Relaxed structures from a DFT study of the fcc Cu(111) / 14.9 O atoms per nm² / hcp Ru(0001) junction

They can include metastable forms and reference structures, such as a clean host or a free molecule. Learned potentials proposed many of the starting structures, and made any amorphous part.

The stack (Cu65O11Ru59), relaxed in r2SCAN under constraints:
135
Lattice="9.2423 0 0 -4.6212 8.0041 0 0 0 34" pbc="T T F"
Cu 5.332 0.205 6.5
Cu 2.844 0.821 6.5
Cu 0.355 1.437 6.5
Cu 7.109 2.052 6.5
Cu 4.621 2.668 6.5
Cu 2.133 3.284 6.5
Cu -0.355 3.899 6.5
Cu 6.399 4.515 6.5
Cu 3.91 5.131 6.5
Cu 1.422 5.747 6.5
Cu -1.066 6.362 6.5
Cu -3.555 6.978 6.5
Cu 3.199 7.594 6.5
Cu 1.422 0.41 8.544
Cu 8.176 1.026 8.544
Cu 5.688 1.642 8.544
Cu 3.199 2.258 8.544
Cu 0.711 2.873 8.544
Cu -1.777 3.489 8.544
Cu 4.977 4.105 8.544
Cu 2.488 4.72 8.544
Cu 0 5.336 8.544
Cu -2.488 5.952 8.544
Cu 4.266 6.567 8.544
Cu 1.777 7.183 8.544
Cu -0.711 7.799 8.544
Cu 6.752 0.617 10.562
Cu 4.261 1.244 10.594
Cu 1.779 1.843 10.605
Cu -0.714 2.452 10.572
Cu 6.023 3.084 10.577
Cu 3.54 3.695 10.605
Cu 1.067 4.294 10.589
Cu -1.425 4.924 10.57
Cu 5.32 5.547 10.575
Cu 2.836 6.154 10.566
Cu 0.363 6.773 10.576
Cu -2.123 7.398 10.587
Cu 4.623 7.999 10.567
Cu 5.354 0.233 12.609
Cu 0.34 1.389 12.63
Cu 7.07 2.066 12.593
Cu -0.372 3.868 12.604
Cu 6.377 4.539 12.599
Cu 3.876 5.167 12.636
Cu 1.423 5.712 12.614
Cu -1.037 6.357 12.606
Cu -3.533 6.988 12.614
Cu 3.193 7.592 12.583
Cu 2.886 0.848 12.686
Cu 4.571 2.71 12.685
Cu 2.123 3.241 12.707
Cu 1.514 0.399 14.643
Cu 8.034 1.019 14.592
Cu 5.612 1.72 14.645
Cu 0.613 2.768 14.616
Cu -1.845 3.504 14.579
Cu 4.953 4.241 14.618
Cu 0.031 5.249 14.609
Cu -2.425 5.981 14.597
Cu 4.276 6.668 14.629
Cu 1.803 7.114 14.583
Cu -0.599 7.751 14.609
Cu 2.467 4.692 14.691
Cu 3.2 2.259 15.073
O 2.435 0.803 16.434
O 7.159 0.787 16.499
O 4.842 2.14 16.501
O 0.232 2.204 16.546
O 7.143 3.49 16.52
O 2.471 3.667 16.452
O 4.72 7.416 16.518
O 0.184 7.51 16.519
O 4.761 4.797 16.561
O 0.214 4.914 16.573
O -2.172 6.162 16.561
Ru 5.533 0.837 17.817
Ru 0.999 0.864 17.81
Ru 7.906 2.158 17.816
Ru 1.015 3.508 17.824
Ru 5.54 3.455 17.822
Ru -1.372 4.834 17.828
Ru 5.53 6.148 17.846
Ru 3.223 7.444 17.845
Ru -1.374 7.568 17.807
Ru 3.237 4.806 17.869
Ru 0.991 6.21 17.865
Ru 7.106 0.838 19.98
Ru 2.506 0.861 19.979
Ru 0.183 2.165 19.99
Ru 4.757 2.166 19.978
Ru 2.493 3.474 20.016
Ru 7.114 3.491 19.986
Ru 0.179 4.834 19.996
Ru 4.804 4.827 20
Ru -2.136 6.176 19.986
Ru 2.488 6.164 19.956
Ru 0.174 7.514 20.001
Ru 4.804 7.506 19.988
Ru 5.566 0.831 22.138
Ru 3.256 2.164 22.139
Ru 7.877 2.169 22.149
Ru 0.948 3.504 22.139
Ru 5.568 3.491 22.15
Ru -1.37 4.834 22.146
Ru 5.561 6.169 22.137
Ru 0.947 0.831 22.153
Ru 3.252 4.838 22.163
Ru 0.947 6.17 22.15
Ru -1.373 7.507 22.153
Ru 3.253 7.5 22.153
Ru 2.488 0.833 24.281
Ru 7.109 0.833 24.281
Ru 0.177 2.167 24.281
Ru 4.798 2.167 24.281
Ru 2.488 3.501 24.281
Ru 7.109 3.501 24.281
Ru 0.177 4.835 24.281
Ru 4.798 4.835 24.281
Ru -2.133 6.169 24.281
Ru 2.488 6.169 24.281
Ru 0.177 7.503 24.281
Ru 4.798 7.503 24.281
Ru 0.947 0.833 26.428
Ru 5.569 0.833 26.428
Ru 3.258 2.167 26.428
Ru 7.879 2.167 26.428
Ru 0.947 3.501 26.428
Ru 5.569 3.501 26.428
Ru -1.363 4.835 26.428
Ru 3.258 4.835 26.428
Ru 0.947 6.169 26.428
Ru 5.569 6.169 26.428
Ru -1.363 7.503 26.428
Ru 3.258 7.503 26.428

The stack (Cu65O11Ru59), relaxed in r2SCAN under constraints:
135
Lattice="9.2423 0 0 -4.6212 8.0041 0 0 0 34" pbc="T T F"
Cu 5.332 0.205 6.5
Cu 2.844 0.821 6.5
Cu 0.355 1.437 6.5
Cu 7.109 2.052 6.5
Cu 4.621 2.668 6.5
Cu 2.133 3.284 6.5
Cu -0.355 3.899 6.5
Cu 6.399 4.515 6.5
Cu 3.91 5.131 6.5
Cu 1.422 5.747 6.5
Cu -1.066 6.362 6.5
Cu -3.555 6.978 6.5
Cu 3.199 7.594 6.5
Cu 1.422 0.41 8.544
Cu 8.176 1.026 8.544
Cu 5.688 1.642 8.544
Cu 3.199 2.258 8.544
Cu 0.711 2.873 8.544
Cu -1.777 3.489 8.544
Cu 4.977 4.105 8.544
Cu 2.488 4.72 8.544
Cu 0 5.336 8.544
Cu -2.488 5.952 8.544
Cu 4.266 6.567 8.544
Cu 1.777 7.183 8.544
Cu -0.711 7.799 8.544
Cu 6.749 0.606 10.567
Cu 4.246 1.234 10.583
Cu 1.775 1.841 10.617
Cu -0.71 2.441 10.592
Cu 6.039 3.073 10.573
Cu 3.542 3.698 10.577
Cu 1.058 4.297 10.566
Cu -1.414 4.919 10.575
Cu 5.343 5.549 10.584
Cu 2.848 6.152 10.558
Cu 0.353 6.772 10.563
Cu -2.13 7.397 10.597
Cu -4.607 7.998 10.593
Cu 5.296 0.21 12.597
Cu 7.085 2.017 12.607
Cu 4.592 2.687 12.602
Cu 2.097 3.309 12.645
Cu -0.357 3.862 12.624
Cu 6.421 4.506 12.605
Cu 3.926 5.152 12.607
Cu 1.427 5.738 12.566
Cu -1.04 6.369 12.616
Cu 3.216 7.566 12.598
Cu 2.819 0.826 12.733
Cu 0.367 1.385 12.694
Cu -3.498 6.992 12.68
Cu 1.804 7.195 14.537
Cu 8.101 0.96 14.617
Cu 5.604 1.659 14.589
Cu 3.155 2.364 14.632
Cu -1.778 3.414 14.609
Cu 5.006 4.138 14.583
Cu 2.527 4.8 14.626
Cu 0.048 5.207 14.6
Cu -2.384 5.89 14.621
Cu 4.363 6.578 14.637
Cu 0.662 2.81 14.687
Cu -0.733 7.822 14.717
Cu 1.423 0.4 15.089
O 0.552 6.562 15.859
O 2.936 0.333 16.528
O 7.473 0.375 16.548
O 5.213 1.631 16.524
O 0.532 1.833 16.455
O 5.124 4.348 16.523
O 5.101 7.017 16.464
O 2.818 3.001 16.556
O -1.725 3.118 16.574
O 2.787 5.628 16.61
O -1.806 5.733 16.577
Ru -0.949 1.708 17.816
Ru 3.605 1.663 17.834
Ru 1.284 3.014 17.847
Ru 5.916 3.047 17.822
Ru 1.173 5.754 17.754
Ru 5.878 5.751 17.82
Ru 3.652 7.092 17.829
Ru 5.936 0.355 17.894
Ru 3.601 4.327 17.859
Ru -0.973 4.424 17.874
Ru -1.035 7.065 17.877
Ru 0.545 4.382 19.929
Ru 0.532 7.049 19.948
Ru 2.808 0.39 20.007
Ru 7.48 0.377 19.996
Ru 0.539 1.692 20.014
Ru 5.16 1.711 19.996
Ru 2.841 3.038 19.988
Ru 7.473 3.048 19.988
Ru 5.15 4.384 19.99
Ru -1.784 5.718 20.012
Ru 2.847 5.716 19.97
Ru -4.062 7.086 19.976
Ru 1.3 0.383 22.144
Ru 3.615 1.711 22.144
Ru 8.239 1.724 22.141
Ru -1.003 4.389 22.144
Ru 3.605 4.387 22.138
Ru 1.298 5.718 22.145
Ru -1.006 7.05 22.142
Ru 3.609 7.053 22.142
Ru 5.921 0.384 22.155
Ru 1.295 3.059 22.157
Ru 5.921 3.054 22.158
Ru 5.91 5.724 22.156
Ru 2.845 0.385 24.281
Ru 7.467 0.385 24.281
Ru 0.535 1.719 24.281
Ru 5.156 1.719 24.281
Ru 2.845 3.053 24.281
Ru 7.467 3.053 24.281
Ru 0.535 4.387 24.281
Ru 5.156 4.387 24.281
Ru -1.776 5.721 24.281
Ru 2.845 5.721 24.281
Ru 0.535 7.055 24.281
Ru 5.156 7.055 24.281
Ru 1.305 0.385 26.427
Ru 5.926 0.385 26.427
Ru 3.616 1.719 26.427
Ru 8.237 1.719 26.427
Ru 1.305 3.053 26.427
Ru 5.926 3.053 26.427
Ru -1.006 4.387 26.427
Ru 3.616 4.387 26.427
Ru 1.305 5.721 26.427
Ru 5.926 5.721 26.427
Ru -1.006 7.055 26.427
Ru 3.616 7.055 26.427

The stack (Cu65O11Ru59), relaxed in r2SCAN under constraints:
135
Lattice="9.2423 0 0 -4.6212 8.0041 0 0 0 34" pbc="T T F"
Cu 5.332 0.205 6.5
Cu 2.844 0.821 6.5
Cu 0.355 1.437 6.5
Cu 7.109 2.052 6.5
Cu 4.621 2.668 6.5
Cu 2.133 3.284 6.5
Cu -0.355 3.899 6.5
Cu 6.399 4.515 6.5
Cu 3.91 5.131 6.5
Cu 1.422 5.747 6.5
Cu -1.066 6.362 6.5
Cu -3.555 6.978 6.5
Cu 3.199 7.594 6.5
Cu 1.422 0.41 8.544
Cu 8.176 1.026 8.544
Cu 5.688 1.642 8.544
Cu 3.199 2.258 8.544
Cu 0.711 2.873 8.544
Cu -1.777 3.489 8.544
Cu 4.977 4.105 8.544
Cu 2.488 4.72 8.544
Cu 0 5.336 8.544
Cu -2.488 5.952 8.544
Cu 4.266 6.567 8.544
Cu 1.777 7.183 8.544
Cu -0.711 7.799 8.544
Cu 6.749 0.613 10.565
Cu 4.255 1.226 10.577
Cu 1.778 1.855 10.592
Cu -0.708 2.463 10.572
Cu 6.036 3.068 10.566
Cu 3.548 3.692 10.591
Cu 1.076 4.311 10.592
Cu -1.418 4.918 10.569
Cu 5.323 5.53 10.575
Cu 2.843 6.143 10.588
Cu 0.371 6.764 10.587
Cu -2.135 7.39 10.597
Cu 4.617 7.998 10.57
Cu 5.312 0.225 12.612
Cu 0.351 1.408 12.606
Cu 7.112 2.049 12.594
Cu 4.618 2.679 12.613
Cu -0.321 3.891 12.622
Cu 6.418 4.498 12.589
Cu -1.029 6.344 12.603
Cu -3.589 6.942 12.613
Cu 3.169 7.58 12.6
Cu 2.823 0.846 12.656
Cu 2.146 3.313 12.683
Cu 3.882 5.109 12.665
Cu 1.449 5.724 12.7
Cu 1.379 0.315 14.638
Cu 8.144 0.989 14.58
Cu 5.682 1.697 14.604
Cu 0.758 2.755 14.612
Cu -1.705 3.455 14.59
Cu 5.053 4.16 14.605
Cu -2.471 5.916 14.559
Cu 4.161 6.554 14.628
Cu 1.69 7.233 14.623
Cu -0.74 7.864 14.625
Cu 3.252 2.286 14.681
Cu 0.04 5.272 14.694
Cu 2.498 4.712 15.094
O -1.268 6.558 15.946
O 3.367 3.296 16.437
O 8.01 0.791 16.521
O -1.322 3.504 16.522
O 0.957 4.802 16.512
O 5.659 4.763 16.545
O 3.411 6.127 16.456
O 5.62 2.021 16.567
O 1.073 2.14 16.555
O 1.082 7.416 16.575
O -3.52 7.52 16.604
Ru 2.607 2.129 17.843
Ru 7.215 2.093 17.82
Ru 4.839 3.431 17.812
Ru 0.286 3.479 17.828
Ru 4.858 6.052 17.824
Ru -1.919 7.406 17.77
Ru 2.636 7.392 17.82
Ru 4.862 0.722 17.872
Ru 0.287 0.815 17.858
Ru -2.046 4.786 17.892
Ru 0.286 6.082 17.851
Ru 3.344 0.763 19.929
Ru -1.266 6.098 19.948
Ru 7.979 0.759 19.988
Ru 1.046 2.106 19.986
Ru 5.657 2.095 19.986
Ru -1.273 3.432 19.992
Ru 3.348 3.452 20.009
Ru 1.079 4.757 19.993
Ru 5.65 4.764 19.992
Ru 3.329 6.061 19.973
Ru -3.584 7.431 19.971
Ru 1.05 7.424 20.004
Ru 0.282 0.757 22.135
Ru 4.889 0.754 22.141
Ru 0.272 3.433 22.139
Ru 4.889 3.42 22.138
Ru 2.585 4.761 22.138
Ru 0.271 6.097 22.136
Ru 4.897 6.094 22.14
Ru -2.033 7.43 22.142
Ru 2.591 2.086 22.153
Ru 7.207 2.09 22.154
Ru -2.035 4.759 22.152
Ru 2.595 7.423 22.151
Ru 3.35 0.758 24.276
Ru 7.972 0.758 24.276
Ru 1.04 2.092 24.276
Ru 5.661 2.092 24.276
Ru -1.271 3.426 24.276
Ru 3.35 3.426 24.276
Ru 1.04 4.76 24.276
Ru 5.661 4.76 24.276
Ru -1.271 6.094 24.276
Ru 3.35 6.094 24.276
Ru -3.581 7.428 24.276
Ru 1.04 7.428 24.276
Ru 0.27 0.758 26.423
Ru 4.891 0.758 26.423
Ru 2.58 2.092 26.423
Ru 7.201 2.092 26.423
Ru 0.27 3.426 26.423
Ru 4.891 3.426 26.423
Ru -2.041 4.76 26.423
Ru 2.58 4.76 26.423
Ru 0.27 6.094 26.423
Ru 4.891 6.094 26.423
Ru -2.041 7.428 26.423
Ru 2.58 7.428 26.423

The stack (Cu65O11Ru58), relaxed in r2SCAN under constraints:
134
Lattice="9.2423 0 0 -4.6212 8.0041 0 0 0 34" pbc="T T F"
Cu 5.332 0.205 6.5
Cu 2.844 0.821 6.5
Cu 0.355 1.437 6.5
Cu 7.109 2.052 6.5
Cu 4.621 2.668 6.5
Cu 2.133 3.284 6.5
Cu -0.355 3.899 6.5
Cu 6.399 4.515 6.5
Cu 3.91 5.131 6.5
Cu 1.422 5.747 6.5
Cu -1.066 6.362 6.5
Cu -3.555 6.978 6.5
Cu 3.199 7.594 6.5
Cu 1.422 0.41 8.544
Cu 8.176 1.026 8.544
Cu 5.688 1.642 8.544
Cu 3.199 2.258 8.544
Cu 0.711 2.873 8.544
Cu -1.777 3.489 8.544
Cu 4.977 4.105 8.544
Cu 2.488 4.72 8.544
Cu 0 5.336 8.544
Cu -2.488 5.952 8.544
Cu 4.266 6.567 8.544
Cu 1.777 7.183 8.544
Cu -0.711 7.799 8.544
Cu 6.745 0.613 10.563
Cu 4.246 1.23 10.569
Cu 1.764 1.852 10.584
Cu -0.709 2.46 10.57
Cu 6.048 3.085 10.563
Cu 3.547 3.697 10.572
Cu 1.073 4.314 10.58
Cu -1.414 4.931 10.578
Cu 5.326 5.54 10.594
Cu 2.839 6.149 10.58
Cu 0.353 6.761 10.591
Cu -2.135 7.381 10.608
Cu 4.619 8 10.582
Cu 5.292 0.223 12.587
Cu 2.783 0.854 12.642
Cu 0.329 1.415 12.642
Cu 7.114 2.046 12.589
Cu 4.633 2.688 12.575
Cu 2.135 3.312 12.645
Cu -0.317 3.886 12.606
Cu 6.441 4.536 12.61
Cu 3.163 7.582 12.601
Cu 3.881 5.109 12.653
Cu 1.442 5.718 12.669
Cu -1.053 6.354 12.676
Cu -3.583 6.974 12.663
Cu 8.104 0.959 14.631
Cu 5.696 1.686 14.567
Cu 3.278 2.34 14.589
Cu 0.767 2.789 14.628
Cu -1.699 3.468 14.566
Cu 5.082 4.151 14.572
Cu 4.149 6.542 14.617
Cu 1.647 7.21 14.58
Cu -0.784 7.874 14.601
Cu 1.303 0.389 14.748
Cu -0.018 5.303 14.683
Cu -2.467 6.001 14.705
Cu 2.514 4.697 15.01
O 0.96 4.642 16.344
O -3.32 7.085 16.296
O 3.383 3.203 16.38
O 3.472 5.973 16.432
O 3.441 0.48 16.484
O 8.087 0.603 16.529
O 1.096 1.942 16.459
O 5.717 1.878 16.528
O -1.248 3.293 16.489
O 5.713 4.559 16.474
O 1.141 7.223 16.509
Ru 2.596 1.934 17.718
Ru 0.359 3.244 17.728
Ru 4.869 3.269 17.744
Ru 4.947 5.932 17.732
Ru 4.947 0.534 17.787
Ru 7.322 1.888 17.765
Ru -1.981 4.602 17.794
Ru 0.334 5.875 17.764
Ru -1.997 7.201 17.766
Ru 2.726 7.234 17.753
Ru 3.4 0.577 19.886
Ru 8.069 0.572 19.904
Ru 1.085 1.877 19.886
Ru 5.717 1.906 19.882
Ru -1.202 3.238 19.903
Ru 3.381 3.266 19.875
Ru 1.133 4.564 19.896
Ru 5.71 4.574 19.906
Ru -1.208 5.906 19.856
Ru 3.399 5.879 19.888
Ru 1.112 7.234 19.893
Ru -3.543 7.267 19.893
Ru 0.332 0.571 22.036
Ru 4.948 0.565 22.04
Ru 0.334 3.241 22.037
Ru -1.98 4.576 22.05
Ru 2.643 4.571 22.037
Ru 4.953 5.909 22.035
Ru 2.639 1.907 22.054
Ru 7.26 1.898 22.06
Ru 4.941 3.234 22.059
Ru 0.326 5.902 22.064
Ru -1.979 7.235 22.062
Ru 2.646 7.241 22.057
Ru 3.407 0.569 24.181
Ru 8.028 0.569 24.181
Ru 1.096 1.903 24.181
Ru 5.717 1.903 24.181
Ru -1.215 3.237 24.181
Ru 3.407 3.237 24.181
Ru 1.096 4.571 24.181
Ru 5.717 4.571 24.181
Ru -1.215 5.905 24.181
Ru 3.407 5.905 24.181
Ru -3.525 7.239 24.181
Ru 1.096 7.239 24.181
Ru 0.326 0.569 26.328
Ru 4.947 0.569 26.328
Ru 2.636 1.903 26.328
Ru 7.258 1.903 26.328
Ru 0.326 3.237 26.328
Ru 4.947 3.237 26.328
Ru -1.985 4.571 26.328
Ru 2.636 4.571 26.328
Ru 0.326 5.905 26.328
Ru 4.947 5.905 26.328
Ru -1.985 7.239 26.328
Ru 2.636 7.239 26.328

The stack (Cu65O11Ru60), relaxed in r2SCAN under constraints:
136
Lattice="9.2423 0 0 -4.6212 8.0041 0 0 0 34" pbc="T T F"
Cu 5.332 0.205 6.5
Cu 2.844 0.821 6.5
Cu 0.355 1.437 6.5
Cu 7.109 2.052 6.5
Cu 4.621 2.668 6.5
Cu 2.133 3.284 6.5
Cu -0.355 3.899 6.5
Cu 6.399 4.515 6.5
Cu 3.91 5.131 6.5
Cu 1.422 5.747 6.5
Cu -1.066 6.362 6.5
Cu -3.555 6.978 6.5
Cu 3.199 7.594 6.5
Cu 1.422 0.41 8.544
Cu 8.176 1.026 8.544
Cu 5.688 1.642 8.544
Cu 3.199 2.258 8.544
Cu 0.711 2.873 8.544
Cu -1.777 3.489 8.544
Cu 4.977 4.105 8.544
Cu 2.488 4.72 8.544
Cu 0 5.336 8.544
Cu -2.488 5.952 8.544
Cu 4.266 6.567 8.544
Cu 1.777 7.183 8.544
Cu -0.711 7.799 8.544
Cu 6.765 0.611 10.584
Cu 4.262 1.232 10.579
Cu 1.767 1.842 10.579
Cu -0.707 2.462 10.582
Cu 6.037 3.065 10.582
Cu 3.552 3.691 10.575
Cu 1.055 4.319 10.584
Cu -1.435 4.927 10.582
Cu 5.319 5.524 10.584
Cu 2.839 6.153 10.585
Cu 0.351 6.766 10.575
Cu -2.134 7.381 10.579
Cu 4.614 8.001 10.575
Cu 5.344 0.202 12.59
Cu 2.836 0.817 12.6
Cu 0.337 1.405 12.642
Cu 7.133 2.047 12.628
Cu 4.595 2.688 12.643
Cu 2.116 3.295 12.591
Cu -0.376 3.924 12.627
Cu 6.374 4.485 12.627
Cu -1.043 6.363 12.641
Cu -3.571 6.958 12.59
Cu 3.887 5.116 12.652
Cu 1.413 5.762 12.651
Cu 3.21 7.583 12.652
Cu 1.457 0.352 14.619
Cu 5.623 1.711 14.57
Cu 3.122 2.243 14.621
Cu 0.668 2.783 14.57
Cu -1.785 3.485 14.632
Cu -2.403 5.961 14.568
Cu -0.692 7.859 14.617
Cu 2.478 4.723 14.664
Cu 4.254 6.557 14.666
Cu 1.777 7.18 14.665
Cu 8.245 1.001 14.759
Cu 4.912 4.046 14.758
Cu -0.026 5.409 14.757
O 6.602 0.713 15.855
O 1.045 4.132 15.853
O 5.486 5.613 15.852
O 2.839 6.155 16.54
O -1.784 3.488 16.569
O 4.342 0.781 16.743
O 2.119 2.142 16.742
O -2.571 7.54 16.741
O -0.304 0.839 16.803
O 4.423 3.53 16.8
O -0.231 6.094 16.8
Ru 5.983 0.807 17.837
Ru 1.274 3.55 17.836
Ru -3.368 6.105 17.835
Ru 1.292 0.842 18.024
Ru 3.631 2.149 18.025
Ru -1.068 2.217 18.036
Ru 6.001 3.505 18.034
Ru -1.039 4.743 18.036
Ru 3.58 4.898 18.026
Ru 1.378 6.141 18.024
Ru 3.555 7.427 18.026
Ru -1.029 7.473 18.024
Ru 6.676 2.133 20.122
Ru -0.222 3.489 20.124
Ru -2.569 4.842 20.123
Ru 2.051 4.804 20.115
Ru 4.397 6.153 20.116
Ru 2.057 7.51 20.114
Ru -0.231 0.818 20.16
Ru 4.376 0.815 20.16
Ru 2.068 2.158 20.159
Ru 4.368 3.477 20.163
Ru -0.25 6.169 20.162
Ru -2.563 7.491 20.159
Ru 1.296 0.822 22.318
Ru 5.919 0.819 22.323
Ru -1.017 2.155 22.289
Ru 3.613 2.155 22.317
Ru 1.302 3.486 22.324
Ru 5.925 3.493 22.289
Ru -1.009 4.816 22.289
Ru 3.611 4.829 22.288
Ru -3.321 6.159 22.324
Ru 1.305 6.151 22.288
Ru -1.012 7.486 22.317
Ru 3.604 7.488 22.288
Ru -0.246 0.82 24.437
Ru 4.375 0.82 24.437
Ru 2.065 2.154 24.437
Ru 6.686 2.154 24.437
Ru -0.246 3.488 24.437
Ru 4.375 3.488 24.437
Ru -2.556 4.822 24.437
Ru 2.065 4.822 24.437
Ru -0.246 6.156 24.437
Ru 4.375 6.156 24.437
Ru -2.556 7.49 24.437
Ru 2.065 7.49 24.437
Ru 1.295 0.82 26.584
Ru 5.916 0.82 26.584
Ru -1.016 2.154 26.584
Ru 3.605 2.154 26.584
Ru 1.295 3.488 26.584
Ru 5.916 3.488 26.584
Ru -1.016 4.822 26.584
Ru 3.605 4.822 26.584
Ru -3.327 6.156 26.584
Ru 1.295 6.156 26.584
Ru -1.016 7.49 26.584
Ru 3.605 7.49 26.584

The stack (Cu64O11Ru59), relaxed in r2SCAN under constraints:
134
Lattice="9.2423 0 0 -4.6212 8.0041 0 0 0 34" pbc="T T F"
Cu 5.332 0.205 6.5
Cu 2.844 0.821 6.5
Cu 0.355 1.437 6.5
Cu 7.109 2.052 6.5
Cu 4.621 2.668 6.5
Cu 2.133 3.284 6.5
Cu -0.355 3.899 6.5
Cu 6.399 4.515 6.5
Cu 3.91 5.131 6.5
Cu 1.422 5.747 6.5
Cu -1.066 6.362 6.5
Cu -3.555 6.978 6.5
Cu 3.199 7.594 6.5
Cu 1.422 0.41 8.544
Cu 8.176 1.026 8.544
Cu 5.688 1.642 8.544
Cu 3.199 2.258 8.544
Cu 0.711 2.873 8.544
Cu -1.777 3.489 8.544
Cu 4.977 4.105 8.544
Cu 2.488 4.72 8.544
Cu 0 5.336 8.544
Cu -2.488 5.952 8.544
Cu 4.266 6.567 8.544
Cu 1.777 7.183 8.544
Cu -0.711 7.799 8.544
Cu 6.747 0.607 10.566
Cu 4.25 1.221 10.56
Cu 1.777 1.859 10.57
Cu -0.707 2.468 10.557
Cu 6.047 3.078 10.556
Cu 3.55 3.704 10.574
Cu 1.068 4.32 10.583
Cu -1.426 4.936 10.591
Cu 5.319 5.524 10.598
Cu 2.839 6.142 10.591
Cu 0.346 6.759 10.618
Cu -2.139 7.388 10.608
Cu 4.617 7.994 10.565
Cu 5.29 0.245 12.607
Cu 2.813 0.878 12.641
Cu 0.355 1.42 12.573
Cu 7.122 2.069 12.574
Cu 4.629 2.688 12.557
Cu 2.158 3.334 12.633
Cu -0.32 3.914 12.607
Cu 6.388 4.476 12.637
Cu -3.597 6.918 12.626
Cu 3.172 7.581 12.595
Cu 3.902 5.088 12.721
Cu 1.448 5.74 12.699
Cu -1.101 6.366 12.711
Cu 8.163 1.038 14.548
Cu 5.727 1.795 14.549
Cu 1.363 0.287 14.582
Cu 3.326 2.42 14.601
Cu 0.808 2.775 14.562
Cu -1.636 3.501 14.586
Cu 4.127 6.59 14.635
Cu 1.662 7.297 14.593
Cu -0.794 7.883 14.646
Cu -0.012 5.381 14.691
Cu -2.586 5.827 14.677
Cu 2.477 4.782 14.975
O 3.472 3.517 16.308
O 0.992 4.995 16.409
O 5.863 5.032 16.433
O 3.508 0.811 16.455
O 8.109 0.938 16.487
O 5.771 2.234 16.465
O 1.143 2.336 16.5
O -1.204 3.655 16.532
O 3.51 6.264 16.487
O 1.175 7.542 16.526
O -3.407 7.654 16.503
Ru 2.711 2.349 17.736
Ru 4.962 3.651 17.674
Ru 5.012 0.909 17.782
Ru 0.403 0.979 17.789
Ru 7.303 2.255 17.778
Ru 0.418 3.666 17.784
Ru -1.927 5.002 17.821
Ru 0.399 6.238 17.827
Ru 5.001 6.241 17.77
Ru 2.731 7.548 17.785
Ru -1.878 7.564 17.812
Ru 8.098 0.943 19.944
Ru 3.472 0.952 19.933
Ru 1.168 2.281 19.944
Ru 5.765 2.287 19.922
Ru -1.153 3.607 19.948
Ru 3.461 3.644 19.907
Ru 5.766 4.941 19.943
Ru 3.451 6.24 19.933
Ru -1.148 6.276 19.915
Ru -3.473 7.612 19.935
Ru 1.186 4.936 19.969
Ru 1.164 7.616 19.95
Ru 0.392 0.947 22.098
Ru 5.011 0.943 22.085
Ru 2.708 2.282 22.099
Ru 7.319 2.274 22.096
Ru 0.391 3.617 22.088
Ru 5.005 3.608 22.099
Ru -1.919 4.949 22.099
Ru 2.707 4.942 22.087
Ru 0.39 6.278 22.112
Ru 5.016 6.279 22.089
Ru -1.916 7.614 22.101
Ru 2.712 7.61 22.099
Ru 3.469 0.944 24.229
Ru 8.09 0.944 24.229
Ru 1.158 2.278 24.229
Ru 5.779 2.278 24.229
Ru -1.153 3.612 24.229
Ru 3.469 3.612 24.229
Ru 1.158 4.946 24.229
Ru 5.779 4.946 24.229
Ru -1.153 6.28 24.229
Ru 3.469 6.28 24.229
Ru -3.463 7.614 24.229
Ru 1.158 7.614 24.229
Ru 0.388 0.944 26.376
Ru 5.009 0.944 26.376
Ru 2.698 2.278 26.376
Ru 7.32 2.278 26.376
Ru 0.388 3.612 26.376
Ru 5.009 3.612 26.376
Ru -1.923 4.946 26.376
Ru 2.698 4.946 26.376
Ru 0.388 6.28 26.376
Ru 5.009 6.28 26.376
Ru -1.923 7.614 26.376
Ru 2.698 7.614 26.376
